Relaxed structures: amorphous SiO2/HfO2 with an oxide layer of 50% Ga and 50% Te

Each slab has the added oxide between SiO2 below and HfO2 above. Learned potentials melted, quenched and relaxed it. DFT then relaxed only its middle, for up to 12 steps.

A slab (Ga4Hf24O110Si24Te4), relaxed in r2SCAN:
166
Lattice="10.5 0 0 0 10.5 0 0 0 29" pbc="T T F"
O 3.78 10.468 5.002
O 1.109 0.936 5.081
O 9.047 0.356 5.292
O 6.567 9.819 5.261
O 8.426 7.992 5.42
Si 2.573 0.771 5.762
Si 8.095 9.594 5.793
Si 10.237 1.318 5.916
O 10.096 2.97 5.926
O 6.473 6.124 5.918
Si 5.128 10.182 5.926
O 3.135 2.263 6.101
O 8.878 5.301 6.165
Si 7.968 6.648 6.275
O 5.051 3.951 6.446
O 5.435 1.147 6.608
O 4.681 8.892 6.812
Si 4.541 2.48 6.897
Si 9.962 4.317 6.889
Si 5.628 5.337 7.069
O 0.673 5.413 7.168
O 2.347 10.496 7.198
O 8.275 9.634 7.406
O 10.433 0.871 7.471
O 2.32 7.533 7.587
O 4.578 6.407 7.676
O 7.896 7.128 7.844
Si 3.906 7.888 7.825
O 10.276 7.886 8.05
Si 0.96 6.769 8.062
Si 1.273 0.52 8.302
O 9.624 3.639 8.335
O 6.603 4.826 8.267
Si 8.754 8.41 8.358
O 4.354 2.448 8.503
O 1.69 1.87 9.037
O 4.126 8.531 9.294
O 1.12 9.87 9.427
O 3.167 4.679 9.492
O 1.161 6.341 9.624
Si 4.103 3.373 9.828
O 8.624 8.964 9.836
Si 9.312 3.38 9.921
Si 6.718 4.919 9.88
O 8.244 4.549 10.336
O 5.532 3.901 10.424
O 6.483 6.443 10.359
O 8.499 2.056 10.462
Si 2.37 5.696 10.465
Si 1.565 2.237 10.612
O 0.289 3.267 10.643
O 3.126 2.641 10.932
Si 3.948 8.272 10.878
Si 1.306 9.851 11.044
O 3.405 6.762 11.085
Si 8.953 9.087 11.412
O 2.766 9.252 11.443
O 1.219 0.916 11.506
O 5.357 8.36 11.68
O 0.08 8.96 11.655
O 1.741 5.022 11.813
Si 6.571 7.229 11.787
O 8.549 0.008 12.015
Si 8.149 1.568 11.994
O 8.027 7.936 12.053
O 6.577 1.647 12.484
O 6.385 6.131 12.919
O 8.946 2.434 13.1
Te 2.2 5.232 13.643
O 3.056 3.554 13.678
O 4.394 1.411 14.014
Si 6.005 1.358 13.984
O 0.58 4.552 14.177
O 6.458 10.402 14.467
Ga 8.367 3.222 14.601
Ga 7.019 6.11 14.613
Si 3.245 2.297 14.712
O 1.928 1.444 15.038
O 6.57 2.629 14.989
O 8.495 5.026 15.009
O 7.415 7.876 14.998
O 5.583 5.498 15.503
O 1.383 6.423 15.831
O 9.504 2.911 16.035
Te 6.399 9.071 15.967
O 3.871 2.932 16.091
Hf 10.442 4.976 16.122
Ga 5.479 3.894 16.195
Te 0.551 8.185 16.239
Hf 0.577 1.672 16.494
O 7.789 10.092 16.616
O 9.584 7.008 16.651
O 1.368 3.605 16.836
O 10.427 10.253 16.874
O 6.824 7.919 17.86
O 1.403 8.157 17.935
O 5.005 4.202 17.983
O 1.967 1.474 18.072
Hf 3.102 3.353 18.154
O 7.43 4.953 18.23
O 9.992 4.97 18.232
Hf 8.65 0.017 18.336
O 7.372 1.759 18.287
O 9.909 1.751 18.347
O 4.441 1.528 18.406
O 2.513 5.293 18.499
Hf 8.45 6.742 18.527
O 4.199 8.346 18.502
Te 3.354 10.351 18.523
O 9.284 8.603 18.7
Hf 8.546 3.345 18.754
Ga 3.175 6.911 19.015
O 7.005 10.154 19.624
Hf 5.931 8.371 19.684
Hf 5.951 1.582 19.788
Hf 5.906 4.904 19.764
Hf 0.844 5.11 19.835
Hf 0.454 8.542 19.818
O 1.9 10.194 19.846
Hf 0.75 1.571 19.863
O 1.854 3.283 19.857
O 7.099 6.745 20.076
O 7.145 3.31 20.212
O 4.59 6.564 20.221
O 9.815 6.676 20.197
O 1.776 6.979 20.21
O 4.524 10.282 20.165
O 9.889 10.428 20.248
O 4.588 3.294 20.287
O 9.872 3.316 20.308
O 0.479 1.521 21.917
O 5.732 1.521 21.923
O 0.482 5.017 21.915
O 5.731 5.023 21.923
O 0.481 8.518 21.917
O 5.734 8.518 21.921
O 3.206 1.524 22.119
O 8.452 1.522 22.11
O 3.204 5.025 22.117
O 8.454 5.025 22.11
O 3.204 8.525 22.119
O 8.456 8.522 22.111
Hf 4.32 3.275 22.408
Hf 9.569 3.273 22.397
Hf 4.318 6.776 22.409
Hf 9.57 6.773 22.398
Hf 4.32 10.274 22.41
Hf 9.569 10.274 22.399
Hf 1.733 1.522 23.503
Hf 6.986 1.521 23.505
Hf 1.732 5.021 23.503
Hf 6.987 5.023 23.504
Hf 1.731 8.522 23.505
Hf 6.988 8.52 23.505
O 0.439 3.273 23.871
O 2.881 3.273 23.931
O 5.693 3.275 23.88
O 8.133 3.273 23.923
O 0.439 6.773 23.872
O 2.878 6.773 23.932
O 5.692 6.777 23.879
O 8.136 6.771 23.928
O 0.44 10.272 23.872
O 2.88 10.274 23.934
O 5.694 10.272 23.879
O 8.135 10.272 23.926

A slab (Ga4Hf24O110Si24Te4), relaxed in r2SCAN:
166
Lattice="10.5 0 0 0 10.5 0 0 0 29" pbc="T T F"
O 0.8 4.905 5.076
O 2.121 7.28 5.06
O 0.813 2.128 5.421
O 10.127 7.461 5.431
O 3.674 9.359 5.365
O 4.831 1.484 5.47
O 3.021 3.514 5.537
Si 0.868 6.426 5.644
O 6.137 9.443 5.7
Si 1.425 3.586 5.824
O 0.05 10.174 5.834
Si 4.831 10.38 5.944
Si 3.241 7.932 6.032
Si 4.372 2.923 6.225
O 5.405 4.219 6.21
O 4.287 6.705 6.216
Si 9.913 8.779 6.385
O 6.742 6.724 6.453
Si 0.687 0.964 6.571
O 8.355 8.876 6.614
Si 6.857 8.357 6.696
Si 5.452 5.758 6.823
O 2.126 0.716 7.314
O 1.055 6.288 7.262
O 1.073 3.748 7.4
O 2.691 8.242 7.549
O 4.603 10.493 7.536
O 10.264 1.556 7.795
O 4.023 2.496 7.768
O 0.096 8.623 7.847
Si 3.498 0.993 8.166
Si 1.317 7.613 8.152
O 6.269 8.581 8.182
O 5.309 5.519 8.43
Si 0.381 2.865 8.554
O 9.55 3.839 8.79
O 3.194 0.759 9.673
O 1.456 7.5 9.739
Si 6.369 8.917 9.76
O 1.169 2.723 9.941
Si 5.598 4.715 9.9
Si 8.687 3.75 10.146
O 7.267 4.604 10.085
O 7.364 10.181 10.061
O 8.423 2.146 10.256
O 5.205 3.162 10.43
O 4.916 9.345 10.364
O 6.839 7.559 10.528
O 4.556 5.569 10.855
Si 3.754 10.336 10.853
Si 7.902 0.857 11.053
Si 1.625 8.135 11.221
O 9.86 4.117 11.278
Si 0.884 3.512 11.357
O 2.466 9.52 11.368
O 2.13 4.531 11.557
Si 5.259 2.302 11.849
O 0.151 8.473 11.798
O 9.15 0.252 11.946
O 4.214 0.99 11.891
Si 3.292 5.633 11.9
O 6.696 1.479 11.955
O 2.513 7.046 11.988
Si 7.138 7.303 12.121
O 0.96 2.402 12.539
O 8.058 5.998 12.469
O 8.031 8.581 12.52
Si 9.467 9.258 12.584
O 5.802 7.307 12.985
O 4.96 3.1 13.193
O 3.847 5.431 13.412
Te 1.538 1.127 13.809
Si 8.478 5.531 13.99
O 9.873 9.383 14.144
O 9.339 4.202 14.214
Ga 5.34 6.174 14.342
Te 5.389 0.455 14.48
O 2.961 2.004 14.544
Ga 3.513 3.843 14.475
O 7.004 5.314 14.739
O 9.444 6.644 14.71
O 3.904 9.859 14.682
O 1.822 4.407 14.945
Te 8.903 0.816 15.123
O 0.214 1.651 15.096
O 6.655 9.704 15.159
O 4.763 4.658 15.703
O 8.074 2.286 15.83
Hf 0.12 4.643 15.791
O 4.843 7.407 15.75
O 1.347 8.939 15.752
Hf 9.946 8.211 15.941
O 5.234 1.599 15.98
Hf 3.135 8.925 16.343
Hf 6.804 3.727 16.363
Ga 6.383 8.484 16.579
O 0.539 6.495 16.712
O 9.293 10.269 16.672
O 8.034 7.665 16.834
O 8.384 4.673 16.999
Hf 4.333 5.964 17.37
O 0.276 3.683 17.464
O 3.372 10.44 17.604
O 2.962 7.468 17.684
Ga 5.254 1.02 17.789
O 6.131 9.893 17.826
O 2.929 4.751 17.911
O 6.595 2.387 17.982
O 6.024 4.87 17.99
O 10.371 8.492 18.091
O 5.759 7.365 18.159
Hf 7.693 6.193 18.36
Te 0.813 6.892 18.589
O 9.706 5.942 18.877
O 9.457 1.746 19.017
Hf 9.668 10.36 19.049
O 1.812 1.943 19.146
Hf 9.835 3.686 19.185
O 4.426 1.981 19.262
Hf 2.808 0.319 19.513
Hf 2.734 3.604 19.499
Hf 6.068 3.439 19.606
Hf 6.318 8.794 19.639
O 7.894 4.378 19.847
O 7.615 7.318 19.906
O 7.955 9.99 19.97
O 0.98 10.061 19.958
O 1.012 4.491 20.058
O 4.508 4.581 20.086
O 4.544 9.839 20.101
O 2.737 3.335 21.696
O 6.234 3.337 21.698
O 9.736 3.332 21.7
O 2.736 8.584 21.712
O 6.235 8.585 21.712
O 9.735 8.581 21.71
O 2.737 0.61 21.899
O 6.239 0.61 21.901
O 9.737 0.604 21.904
O 2.736 5.862 21.896
O 6.241 5.862 21.901
O 9.738 5.86 21.897
Hf 0.987 4.747 22.181
Hf 4.487 4.75 22.181
Hf 7.989 4.747 22.185
Hf 0.988 9.995 22.195
Hf 4.487 9.997 22.195
Hf 7.986 9.995 22.197
Hf 2.738 2.086 23.281
Hf 6.237 2.085 23.282
Hf 9.738 2.081 23.283
Hf 2.737 7.328 23.291
Hf 6.239 7.331 23.293
Hf 9.739 7.328 23.291
O 0.988 0.937 23.713
O 4.488 0.939 23.712
O 7.987 0.936 23.717
O 0.99 3.376 23.652
O 4.484 3.378 23.652
O 7.983 3.374 23.654
O 0.987 6.182 23.712
O 4.487 6.183 23.711
O 7.993 6.181 23.715
O 0.987 8.623 23.667
O 4.486 8.623 23.667
O 7.982 8.622 23.668

A slab (Ga4Hf24O110Si24Te4), relaxed in r2SCAN:
166
Lattice="10.5 0 0 0 10.5 0 0 0 29" pbc="T T F"
O 8.537 1.519 5.071
O 7.627 9.33 5.107
O 7.318 6.586 5.173
O 8.149 4.062 5.346
O 9.685 7.836 5.303
O 0.241 3.421 5.413
O 1.026 5.926 5.577
Si 9.214 2.897 5.73
O 5.529 4.662 5.718
Si 8.112 7.9 5.737
Si 7.677 0.293 5.801
Si 7.079 5.138 5.907
O 2.837 4.144 5.965
O 6.146 0.677 6.235
Si 1.261 4.443 6.215
Si 0.442 7.311 6.156
O 1.574 8.473 6.421
Si 4.309 4.074 6.643
O 4.557 2.524 6.956
O 8.451 0.153 7.219
O 9.367 2.627 7.328
O 7.882 7.853 7.358
O 7.405 5.312 7.499
Si 5.653 1.527 7.554
O 10.353 6.924 7.606
O 3.285 7.091 7.719
O 0.984 4.418 7.834
Si 2.449 8.462 7.805
Si 8.473 1.536 8.088
O 4.376 4.827 8.078
O 7.002 2.208 8.158
O 3.362 9.729 8.153
Si 7.291 6.694 8.347
O 5.745 7.101 8.495
Si 4.351 6.326 8.654
O 5.036 0.86 8.894
O 1.42 8.471 9.062
Si 0.447 7.208 9.153
Si 0.54 4.552 9.332
Si 3.714 0.12 9.492
O 9.136 1.068 9.463
O 9.489 4.876 9.651
O 1.302 5.934 9.736
O 2.46 1.098 9.797
O 7.577 6.485 9.911
O 0.867 3.15 9.954
O 4.115 6.099 10.251
O 9.834 7.443 10.295
Si 8.954 6.088 10.611
Si 1.591 2.016 10.796
O 4.116 9.978 10.919
Si 9.272 1.276 11.045
O 5.582 3.998 11.101
O 8.343 2.64 11.321
Te 6.425 2.37 11.437
O 0.317 1.275 11.502
Si 4.72 5.395 11.594
O 8.566 0.025 11.802
O 2.478 2.815 11.842
O 8.934 5.638 12.123
O 5.825 6.218 12.349
O 3.495 5.002 12.577
Si 4.2 10.031 12.594
O 0.833 4.798 12.838
O 5.682 0.241 12.927
Si 2.262 4.009 12.945
O 7.522 8.335 12.892
O 3.084 0.471 13.237
O 4.354 8.558 13.17
O 6.652 2.501 13.306
Si 9.884 5.325 13.415
Te 8.87 9.448 13.389
Ga 5.87 7.612 13.457
Si 6.49 1.018 14.11
O 9.977 6.756 14.189
O 2.376 3.258 14.345
O 9.175 4.139 14.261
O 7.887 0.2 14.414
Ga 2.322 1.426 14.638
O 0.777 0.639 15.045
O 6.169 7.217 15.181
O 5.825 1.321 15.518
O 6.707 4.109 15.537
Si 8.357 3.827 15.655
Te 4.836 2.988 15.881
O 1.218 8.425 16.043
Te 10.493 6.997 16.201
O 3.325 1.652 16.25
O 8.685 2.392 16.262
O 8.584 5.225 16.523
O 9.127 8.293 16.541
Ga 0.845 10.165 16.528
Hf 6.365 5.971 16.553
O 4.569 4.928 16.727
O 5.142 2.647 17.762
O 10.27 0.282 17.896
O 2.234 10.219 17.926
O 7.46 6.744 18.139
O 4.903 7.006 18.092
O 2.325 6.913 18.168
O 7.743 10.339 18.189
Hf 8.735 1.723 18.252
O 2.573 3.409 18.288
O 7.52 3.513 18.264
O 10.104 3.452 18.336
O 10.12 6.676 18.257
O 4.753 10.257 18.296
Hf 3.456 1.458 18.375
Hf 3.419 5.244 18.445
Ga 8.586 8.645 18.425
Hf 3.491 8.61 18.576
Hf 8.759 5.078 18.693
Hf 6.131 3.303 19.692
Hf 0.988 3.352 19.734
Hf 0.751 10.394 19.678
Hf 6.242 10.373 19.66
O 2.004 1.51 19.834
Hf 0.909 6.904 19.765
Hf 6.147 6.888 19.756
O 7.268 1.634 19.851
O 7.233 8.572 19.863
O 9.919 8.7 19.912
O 4.707 5.038 19.983
O 1.986 5.171 19.974
O 2.008 8.688 19.974
O 9.948 1.556 20.127
O 4.7 1.698 20.097
O 7.23 5.138 20.104
O 4.688 8.512 20.198
O 10.013 5.156 20.274
O 0.588 3.358 21.83
O 5.835 3.362 21.809
O 0.587 6.862 21.833
O 5.834 6.867 21.812
O 0.588 10.364 21.831
O 5.833 10.373 21.808
O 3.306 3.365 22.013
O 8.561 3.359 22.017
O 3.304 6.866 22.009
O 8.561 6.863 22.02
O 3.304 10.366 22.011
O 8.56 10.362 22.015
Hf 4.423 1.616 22.292
Hf 9.678 1.611 22.312
Hf 4.422 5.116 22.293
Hf 9.675 5.111 22.314
Hf 4.421 8.617 22.29
Hf 9.677 8.614 22.314
Hf 1.843 3.362 23.412
Hf 7.083 3.361 23.398
Hf 1.843 6.863 23.412
Hf 7.084 6.864 23.399
Hf 1.843 10.364 23.413
Hf 7.084 10.364 23.396
O 0.547 1.615 23.789
O 2.992 1.613 23.829
O 5.791 1.62 23.768
O 8.233 1.61 23.831
O 0.546 5.113 23.789
O 2.99 5.115 23.827
O 5.79 5.118 23.766
O 8.23 5.111 23.83
O 0.547 8.615 23.789
O 2.991 8.613 23.828
O 5.791 8.623 23.762
O 8.231 8.614 23.832

A slab (Ga4Hf24O110Si24Te4), relaxed in r2SCAN:
166
Lattice="10.5 0 0 0 10.5 0 0 0 29" pbc="T T F"
O 0.289 7.352 5.107
O 8.168 8.371 5.106
O 5.524 9.154 5.237
O 7.539 0.433 5.265
O 8.546 5.795 5.315
O 2.95 8.216 5.312
O 7.878 3.098 5.641
Si 9.219 7.242 5.64
Si 7.068 9.426 5.707
O 3.415 0.221 5.968
O 9.895 1.526 6.034
O 10.325 4.081 6.012
Si 1.636 7.568 6.033
Si 4.06 9.236 5.966
Si 8.265 1.59 6.142
Si 8.732 4.411 6.133
O 1.94 2.366 6.16
Si 0.412 2.685 6.577
O 2.099 6.208 6.806
Si 2.875 1.327 7.011
O 1.203 8.597 7.223
O 9.375 7.399 7.257
O 7.112 9.356 7.339
O 4.313 8.902 7.518
O 7.849 1.303 7.721
O 4.19 2.051 7.657
O 8.316 4.594 7.677
O 6.296 6.792 7.779
Si 10.303 8.498 8.021
O 9.588 9.929 7.971
O 1.874 0.763 8.201
O 0.317 2.795 8.206
O 5.764 4.244 8.206
O 3.12 4.274 8.231
Si 6.958 5.35 8.316
Si 2.657 5.803 8.281
Si 8.041 10.284 8.307
Si 5.082 7.749 8.41
Si 4.426 3.384 8.56
O 3.954 6.67 8.737
Si 1.003 1.707 9.244
O 1.544 5.983 9.423
O 0.054 8.151 9.565
O 7.439 5.795 9.787
O 7.654 10.018 9.806
O 5.365 8.409 9.866
O 4.576 2.886 10.099
O 10.301 1.141 10.198
O 4.185 0.214 10.341
O 2.164 2.122 10.3
Si 0.683 6.916 10.408
Si 3.664 1.707 10.805
O 9.924 6.031 10.877
Si 8.343 6.248 11.037
Si 4.829 9.402 11.049
Si 7.731 9.45 11.311
O 8.066 7.838 11.398
O 8.521 2.528 11.65
O 1.513 7.502 11.64
Si 9.636 1.32 11.69
O 6.222 9.681 11.9
O 8.842 10.395 12.041
O 3.781 8.727 12.097
O 7.904 5.182 12.16
O 3.819 1.684 12.367
Si 7.909 3.625 12.692
O 0.288 1.668 12.771
Te 5.126 5.009 12.803
Si 2.585 7.858 12.813
O 6.29 3.439 12.888
O 3.233 6.476 13.385
O 3.974 4.066 13.942
O 1.385 4.105 13.956
O 1.821 8.671 14.009
Ga 3.804 2.219 14.062
O 8.714 3.45 14.069
O 5.943 6.053 14.108
O 9.022 6.176 14.422
Te 0.608 2.514 14.559
Te 8.202 7.809 14.558
Ga 2.54 5.417 14.827
O 2.279 1.707 14.9
O 5.161 1.47 15.039
Te 5.551 10.152 15.092
O 9.84 8.577 15.161
Si 0.969 8.182 15.367
Ga 8.847 4.667 15.458
O 1.33 6.634 15.521
Ga 5.81 5.954 16.016
O 7.017 7.545 16.002
O 7.133 10.331 16.087
O 10.444 4.216 16.217
O 3.956 5.325 16.19
O 7.254 4.772 16.369
O 4.35 9.6 16.411
O 1.171 9.064 16.717
O 2.168 3.383 17.889
O 9.25 0.865 17.979
O 5.613 6.23 17.958
O 5.61 0.979 18.103
Hf 0.345 4.565 18.131
O 2.017 5.908 18.14
O 9.22 6.019 18.102
Hf 7.423 10.318 18.123
O 2.179 0.496 18.243
O 8.969 3.526 18.18
O 5.594 3.723 18.2
Hf 3.742 4.658 18.205
Hf 0.29 10.015 18.272
Hf 7.388 4.739 18.445
Hf 4.067 10.139 18.352
O 8.842 8.901 18.51
O 6.019 9.039 18.852
O 3.619 8.389 19.26
O 0.59 8.452 19.511
Hf 2.119 2.078 19.572
Hf 9.122 2.148 19.637
Hf 5.465 7.313 19.588
Hf 9.286 7.27 19.587
Hf 5.594 2.276 19.661
O 0.415 3.225 19.728
Hf 2.087 7.13 19.661
O 3.776 3.255 19.834
O 7.443 0.771 20.005
O 7.343 3.354 20.01
O 3.887 5.943 20.037
O 7.357 6.301 19.992
O 0.331 0.705 20.073
O 3.947 0.733 20.117
O 0.35 5.958 20.124
O 2.127 1.91 21.748
O 5.624 1.907 21.747
O 9.127 1.904 21.747
O 2.12 7.158 21.743
O 5.626 7.155 21.745
O 9.129 7.155 21.745
O 2.125 4.631 21.938
O 5.627 4.63 21.939
O 9.126 4.627 21.934
O 2.127 9.883 21.939
O 5.626 9.88 21.937
O 9.126 9.879 21.936
Hf 0.377 0.499 22.23
Hf 3.877 0.5 22.231
Hf 7.377 0.497 22.229
Hf 0.375 5.749 22.227
Hf 3.876 5.747 22.226
Hf 7.378 5.746 22.227
Hf 2.125 3.164 23.331
Hf 5.626 3.162 23.33
Hf 9.126 3.163 23.329
Hf 2.124 8.412 23.327
Hf 5.625 8.412 23.327
Hf 9.126 8.411 23.328
O 0.376 1.872 23.702
O 3.877 1.872 23.703
O 7.375 1.871 23.699
O 0.375 7.121 23.701
O 3.872 7.122 23.694
O 7.378 7.121 23.697
O 0.374 4.313 23.756
O 3.875 4.314 23.756
O 7.377 4.313 23.757
O 0.375 9.563 23.757
O 3.876 9.562 23.756
O 7.375 9.562 23.756

A slab (Ga4Hf24O110Si24Te4), relaxed in r2SCAN:
166
Lattice="10.5 0 0 0 10.5 0 0 0 29" pbc="T T F"
O 8.62 4.161 5.02
O 5.714 4.137 5.212
O 0.747 5.16 5.178
O 2.702 7.331 5.305
O 5.277 7.773 5.491
O 3.892 2.138 5.64
O 7.341 6.293 5.629
Si 7.195 4.681 5.69
Si 10.064 4.243 5.839
O 3.81 9.864 5.817
O 3.202 4.806 5.928
Si 2.022 5.938 5.894
Si 4.367 3.67 6.062
Si 3.845 8.242 6.059
O 0.061 2.708 6.188
Si 6.628 7.547 6.345
O 7.486 8.92 6.277
O 9.301 0.423 6.458
Si 3.911 0.792 6.598
Si 8.727 9.537 7.109
O 7.202 4.192 7.228
O 9.757 8.275 7.191
Si 9.943 1.676 7.313
O 9.688 4.899 7.291
O 1.394 6.51 7.277
O 2.667 0.768 7.608
O 5.21 1.019 7.594
O 4.679 3.568 7.652
O 3.847 7.892 7.663
O 6.277 7.185 7.912
Si 0.535 7.675 7.998
Si 8.517 4.153 8.148
O 1.433 8.998 8.241
O 8.979 2.593 8.264
O 0.371 0.977 8.444
Si 1.675 0.043 8.645
Si 5.148 2.332 8.58
O 8.257 10.079 8.559
Si 4.896 7.31 8.77
O 10.22 7.696 9.43
O 6.479 2.37 9.535
O 8.229 5.027 9.468
O 4.119 6.052 9.459
O 3.942 2.206 9.664
Si 8.983 8.873 9.704
O 5.061 8.454 9.901
O 2.139 0.029 10.148
O 7.913 7.741 10.162
Si 8.166 6.168 10.616
O 6.114 0.141 10.932
Si 3.328 5.803 10.877
O 9.612 9.751 10.909
O 1.782 6.366 10.955
Si 6.532 1.715 11.068
Si 3.841 2.725 11.192
O 3.299 4.233 11.2
Si 5.254 9.32 11.26
O 9.553 5.95 11.441
O 6.824 5.924 11.498
Si 2.54 0.222 11.687
O 2.778 1.794 11.95
O 7.912 1.85 11.87
O 5.319 2.524 11.868
O 3.82 9.755 11.893
Si 0.485 6.479 11.964
O 4.214 6.531 12.002
O 6.013 8.357 12.336
Si 5.771 6.748 12.442
Si 10.342 9.532 12.353
O 1.24 10.311 12.549
O 0.22 7.966 12.553
O 0.871 5.492 13.222
O 9.306 10.109 13.479
Te 8.61 1.394 13.8
O 5.893 6.214 13.934
O 6.945 0.67 14.159
O 3.875 0.811 14.281
O 3.235 4.591 14.382
Ga 5.466 1.569 14.802
Ga 5 4.917 14.808
Te 1.571 5.184 14.941
O 5.978 3.317 14.977
O 0.736 3.555 15.141
Te 3.477 10.196 15.816
O 8.97 1.538 15.9
Te 7.312 8.232 16.091
O 1.991 0.665 16.314
O 5.134 0.575 16.405
Ga 9.988 3.048 16.429
O 8.446 6.796 16.359
O 5.491 5.37 16.492
O 8.631 4.245 16.648
Ga 6.803 3.988 16.674
O 8.518 9.5 16.66
O 6.338 7.939 17.707
O 6.456 2.599 17.828
O 0.122 2.067 17.868
Hf 8.896 0.596 17.95
O 0.228 4.671 18.081
Hf 9.005 5.907 18.145
O 0.169 7.196 18.132
O 3.395 7.297 18.12
O 3.541 10.01 18.093
O 3.481 2.043 18.23
O 3.41 4.809 18.239
O 0.087 10.046 18.248
Hf 1.796 0.821 18.446
O 7.024 5.157 18.424
Hf 5.096 6.091 18.448
Hf 5.212 0.954 18.536
O 7.017 10.497 18.468
Hf 1.795 6.101 18.692
O 8.659 2.241 19.421
O 8.561 7.513 19.425
Hf 10.447 3.338 19.672
Hf 3.48 3.406 19.715
Hf 7 3.493 19.684
Hf 10.428 8.615 19.669
Hf 3.508 8.664 19.695
Hf 6.978 8.816 19.666
O 1.659 2.253 19.922
O 5.289 7.534 19.905
O 5.304 2.298 20.052
O 8.886 4.748 20.08
O 5.175 4.807 20.108
O 1.754 7.522 20.092
O 8.808 9.94 20.135
O 1.834 10.042 20.101
O 5.152 10.059 20.134
O 1.719 4.762 20.202
O 3.495 3.624 21.799
O 7.004 3.619 21.801
O 10.497 3.619 21.801
O 0 8.868 21.809
O 3.499 8.873 21.807
O 7.008 8.867 21.81
O 3.497 0.898 21.998
O 7 0.894 22.003
O 10.496 0.896 22.004
O 7.001 6.147 21.999
O 10.498 6.147 22.002
O 3.5 6.151 21.994
Hf 1.749 5.036 22.283
Hf 5.249 5.037 22.282
Hf 8.75 5.034 22.287
Hf 1.746 10.284 22.291
Hf 5.248 10.285 22.291
Hf 8.749 10.282 22.295
Hf 3.497 2.374 23.383
Hf 6.998 2.371 23.387
Hf 10.497 2.373 23.389
Hf 0 7.619 23.393
Hf 3.501 7.62 23.389
Hf 7.002 7.618 23.392
O 1.748 1.228 23.814
O 5.246 1.228 23.811
O 8.746 1.226 23.817
O 1.746 3.669 23.758
O 5.246 3.668 23.753
O 8.747 3.667 23.763
O 1.753 6.474 23.811
O 5.25 6.474 23.81
O 8.749 6.472 23.815
O 1.748 8.916 23.765
O 5.251 8.916 23.763
O 8.753 8.915 23.772
